Relaxed structures from a DFT study of H at the Σ11 (332)[1-10] symmetric tilt grain boundary in bcc Mo

They can include metastable forms and reference structures, such as a clean host or a free molecule. Learned potentials proposed many of the starting structures, and made any amorphous part.

A slab (HMo151), relaxed in r2SCAN with the first 24 atoms held:
152
Lattice="8.9117 5.225 0 -8.9117 5.225 0 0 0 37.54" pbc="T T F"
Mo -0.002 0.821 16.909
Mo -4.458 6.046 16.909
Mo -0.002 6.046 16.909
Mo 4.454 6.046 16.909
Mo -2.23 2.281 17.808
Mo 2.226 2.281 17.808
Mo -2.23 7.506 17.808
Mo 2.226 7.506 17.808
Mo -4.458 3.699 18.123
Mo -0.002 3.699 18.123
Mo 4.454 3.699 18.123
Mo -0.002 8.924 18.123
Mo -0.002 1.111 19.419
Mo -4.458 6.336 19.419
Mo -0.002 6.336 19.419
Mo 4.454 6.336 19.419
Mo -6.686 4.928 19.713
Mo -2.23 4.928 19.713
Mo 2.226 4.928 19.713
Mo 6.682 4.928 19.713
Mo -4.458 3.476 20.641
Mo -0.002 3.476 20.641
Mo 4.454 3.476 20.641
Mo -0.002 8.701 20.641
Mo -4.458 4.199 6.487
Mo -0.002 4.199 6.487
Mo 4.453 4.199 6.487
Mo -0.002 9.424 6.487
Mo -6.687 5.54 7.046
Mo -2.231 5.54 7.046
Mo 2.225 5.54 7.046
Mo 6.681 5.54 7.046
Mo -0.002 1.807 7.62
Mo -4.458 7.032 7.62
Mo -0.002 7.032 7.62
Mo 4.454 7.032 7.62
Mo -2.228 3.155 8.18
Mo 2.228 3.155 8.18
Mo -2.228 8.38 8.18
Mo 2.228 8.38 8.18
Mo -4.457 4.622 8.91
Mo -0.001 4.622 8.91
Mo 4.455 4.622 8.91
Mo -0.001 9.847 8.91
Mo -6.685 6.01 9.569
Mo -2.229 6.01 9.569
Mo 2.227 6.01 9.569
Mo 6.682 6.01 9.569
Mo 0 2.244 10.252
Mo -4.456 7.469 10.252
Mo 0 7.469 10.252
Mo 4.456 7.469 10.252
Mo -2.231 3.654 10.927
Mo 2.225 3.654 10.927
Mo -2.231 8.879 10.927
Mo 2.225 8.879 10.927
Mo -4.457 5.084 11.63
Mo -0.001 5.084 11.63
Mo 4.455 5.084 11.63
Mo -0.001 10.309 11.63
Mo -6.686 6.516 12.287
Mo -2.231 6.516 12.287
Mo 2.226 6.516 12.287
Mo 6.681 6.516 12.287
Mo -4.459 2.72 12.956
Mo -0.003 2.72 12.956
Mo 4.453 2.72 12.956
Mo -0.003 7.945 12.956
Mo -6.686 4.139 13.64
Mo -2.23 4.139 13.64
Mo 2.226 4.139 13.641
Mo 6.682 4.139 13.641
Mo -0.003 0.335 14.276
Mo -4.459 5.56 14.276
Mo -0.003 5.56 14.276
Mo 4.453 5.56 14.276
Mo -2.23 1.766 14.979
Mo 2.226 1.766 14.979
Mo -2.23 6.991 14.979
Mo 2.226 6.991 14.979
Mo -4.459 3.174 15.62
Mo -0.003 3.174 15.62
Mo 4.453 3.174 15.62
Mo -0.003 8.399 15.62
Mo -6.687 4.621 16.311
Mo -2.231 4.621 16.31
Mo 2.225 4.621 16.31
Mo 6.681 4.621 16.31
Mo -2.232 2.045 21.227
Mo 2.225 2.045 21.227
Mo -2.231 7.269 21.225
Mo 2.225 7.27 21.228
Mo -0.001 0.6 21.923
Mo -4.46 5.822 21.921
Mo -0.006 5.825 21.923
Mo 4.451 5.825 21.918
Mo -6.687 4.417 22.559
Mo -2.23 4.418 22.56
Mo 2.224 4.415 22.562
Mo 6.682 4.416 22.562
Mo -4.458 2.984 23.267
Mo -0.004 2.984 23.261
Mo 4.453 2.988 23.256
Mo -0.004 8.211 23.26
Mo -2.233 1.563 23.893
Mo 2.236 1.567 23.905
Mo -2.239 6.793 23.904
Mo 2.227 6.79 23.898
Mo 0.001 0.146 24.584
Mo -4.461 5.372 24.586
Mo -0.004 5.372 24.586
Mo 4.452 5.356 24.589
Mo -6.689 3.939 25.249
Mo -2.228 3.942 25.248
Mo 2.222 3.936 25.25
Mo 6.682 3.938 25.25
Mo -0.002 2.506 25.902
Mo -4.455 7.73 25.949
Mo -0.005 7.734 25.904
Mo 4.455 7.737 25.913
Mo -6.677 6.309 26.625
Mo -2.242 6.309 26.623
Mo 2.235 6.305 26.614
Mo 6.678 6.307 26.606
Mo -4.456 4.886 27.286
Mo 0.006 4.888 27.284
Mo 4.463 4.882 27.273
Mo -0.006 10.115 27.287
Mo -2.218 3.441 27.963
Mo 2.223 3.436 27.98
Mo -2.227 8.672 27.99
Mo 2.215 8.665 27.957
Mo -0.001 2.035 28.618
Mo -0.004 7.261 28.613
Mo 4.462 7.273 28.638
Mo -4.455 7.248 28.71
Mo -6.639 5.843 29.325
Mo -2.275 5.838 29.326
Mo 2.239 5.821 29.327
Mo 6.672 5.821 29.349
Mo -4.46 4.434 29.859
Mo 4.436 4.433 29.937
Mo 0.025 4.46 29.902
Mo -0.02 9.686 29.912
Mo -2.22 2.98 30.478
Mo 2.201 3.012 30.487
Mo -2.148 8.213 30.47
Mo 2.212 8.197 30.468
Mo -0.025 1.617 31.036
Mo 0.016 6.836 31.032
Mo 4.462 6.878 31.06
H 3.692 3.708 31.499

A slab (HMo151), relaxed in r2SCAN with the first 24 atoms held:
152
Lattice="8.9117 5.225 0 -8.9117 5.225 0 0 0 37.54" pbc="T T F"
Mo -0.002 0.821 16.909
Mo -4.458 6.046 16.909
Mo -0.002 6.046 16.909
Mo 4.454 6.046 16.909
Mo -2.23 2.281 17.808
Mo 2.226 2.281 17.808
Mo -2.23 7.506 17.808
Mo 2.226 7.506 17.808
Mo -4.458 3.699 18.123
Mo -0.002 3.699 18.123
Mo 4.454 3.699 18.123
Mo -0.002 8.924 18.123
Mo -0.002 1.111 19.419
Mo -4.458 6.336 19.419
Mo -0.002 6.336 19.419
Mo 4.454 6.336 19.419
Mo -6.686 4.928 19.713
Mo -2.23 4.928 19.713
Mo 2.226 4.928 19.713
Mo 6.682 4.928 19.713
Mo -4.458 3.476 20.641
Mo -0.002 3.476 20.641
Mo 4.454 3.476 20.641
Mo -0.002 8.701 20.641
Mo -4.458 4.199 6.486
Mo -0.002 4.199 6.486
Mo 4.454 4.199 6.486
Mo -0.002 9.424 6.486
Mo -6.687 5.541 7.046
Mo -2.231 5.541 7.046
Mo 2.225 5.541 7.046
Mo 6.681 5.54 7.046
Mo -0.002 1.807 7.62
Mo -4.458 7.032 7.619
Mo -0.002 7.032 7.62
Mo 4.454 7.032 7.619
Mo -2.228 3.155 8.18
Mo 2.228 3.155 8.18
Mo -2.228 8.38 8.18
Mo 2.228 8.38 8.18
Mo -4.457 4.622 8.909
Mo -0.001 4.622 8.909
Mo 4.455 4.622 8.909
Mo -0.001 9.847 8.909
Mo -6.685 6.01 9.569
Mo -2.229 6.01 9.569
Mo 2.227 6.01 9.569
Mo 6.682 6.01 9.569
Mo 0 2.244 10.251
Mo -4.456 7.469 10.251
Mo 0 7.469 10.251
Mo 4.456 7.469 10.251
Mo -2.231 3.654 10.927
Mo 2.225 3.654 10.927
Mo -2.231 8.879 10.927
Mo 2.225 8.879 10.927
Mo -4.457 5.084 11.63
Mo -0.001 5.084 11.63
Mo 4.455 5.084 11.63
Mo -0.001 10.309 11.63
Mo -6.686 6.516 12.287
Mo -2.23 6.516 12.287
Mo 2.225 6.516 12.287
Mo 6.681 6.516 12.287
Mo -4.459 2.72 12.956
Mo -0.003 2.72 12.955
Mo 4.453 2.72 12.955
Mo -0.003 7.945 12.955
Mo -6.686 4.139 13.64
Mo -2.23 4.139 13.64
Mo 2.226 4.139 13.64
Mo 6.682 4.139 13.64
Mo -0.003 0.335 14.275
Mo -4.459 5.561 14.275
Mo -0.003 5.56 14.275
Mo 4.453 5.56 14.276
Mo -2.23 1.766 14.979
Mo 2.226 1.766 14.979
Mo -2.23 6.991 14.979
Mo 2.226 6.991 14.979
Mo -4.459 3.174 15.619
Mo -0.003 3.174 15.62
Mo 4.453 3.174 15.62
Mo -0.003 8.399 15.62
Mo -6.687 4.621 16.31
Mo -2.231 4.621 16.31
Mo 2.225 4.622 16.31
Mo 6.681 4.621 16.31
Mo -2.231 2.044 21.227
Mo 2.225 2.043 21.227
Mo -2.231 7.268 21.225
Mo 2.225 7.27 21.227
Mo 0 0.599 21.923
Mo -4.46 5.822 21.921
Mo -0.006 5.824 21.923
Mo 4.452 5.824 21.919
Mo -6.687 4.416 22.559
Mo -2.23 4.417 22.56
Mo 2.224 4.414 22.56
Mo 6.683 4.414 22.561
Mo -4.458 2.984 23.265
Mo -0.004 2.984 23.261
Mo 4.453 2.985 23.256
Mo -0.004 8.21 23.261
Mo -2.233 1.563 23.893
Mo 2.236 1.567 23.907
Mo -2.24 6.791 23.906
Mo 2.227 6.789 23.895
Mo 0.001 0.145 24.584
Mo -4.46 5.369 24.588
Mo -0.004 5.37 24.585
Mo 4.453 5.354 24.582
Mo -6.689 3.938 25.249
Mo -2.228 3.939 25.249
Mo 2.226 3.937 25.248
Mo 6.678 3.937 25.251
Mo -0.002 2.504 25.903
Mo -0.004 7.731 25.902
Mo 4.456 7.732 25.91
Mo -4.456 7.729 25.958
Mo -6.677 6.305 26.623
Mo -2.24 6.306 26.622
Mo 2.231 6.304 26.607
Mo 6.677 6.305 26.604
Mo -4.457 4.887 27.288
Mo 0.006 4.888 27.285
Mo 4.454 4.879 27.292
Mo -0.007 10.111 27.286
Mo -2.214 3.437 27.959
Mo 2.219 3.435 27.98
Mo -2.222 8.663 27.981
Mo 2.211 8.658 27.958
Mo -0.002 2.029 28.616
Mo -0.003 7.253 28.616
Mo 4.458 7.286 28.629
Mo -4.452 7.232 28.726
Mo -6.648 5.821 29.318
Mo -2.266 5.822 29.32
Mo 6.68 5.824 29.346
Mo 2.232 5.82 29.351
Mo -4.46 4.413 29.857
Mo 0.022 4.448 29.911
Mo 4.454 4.489 29.899
Mo -0.027 9.673 29.912
Mo -2.213 2.969 30.478
Mo 2.182 2.976 30.459
Mo -2.18 8.209 30.461
Mo 2.209 8.189 30.476
H 4.382 2.781 30.72
Mo -0.023 1.61 31.039
Mo 0.012 6.834 31.037
Mo 4.456 6.846 31.057
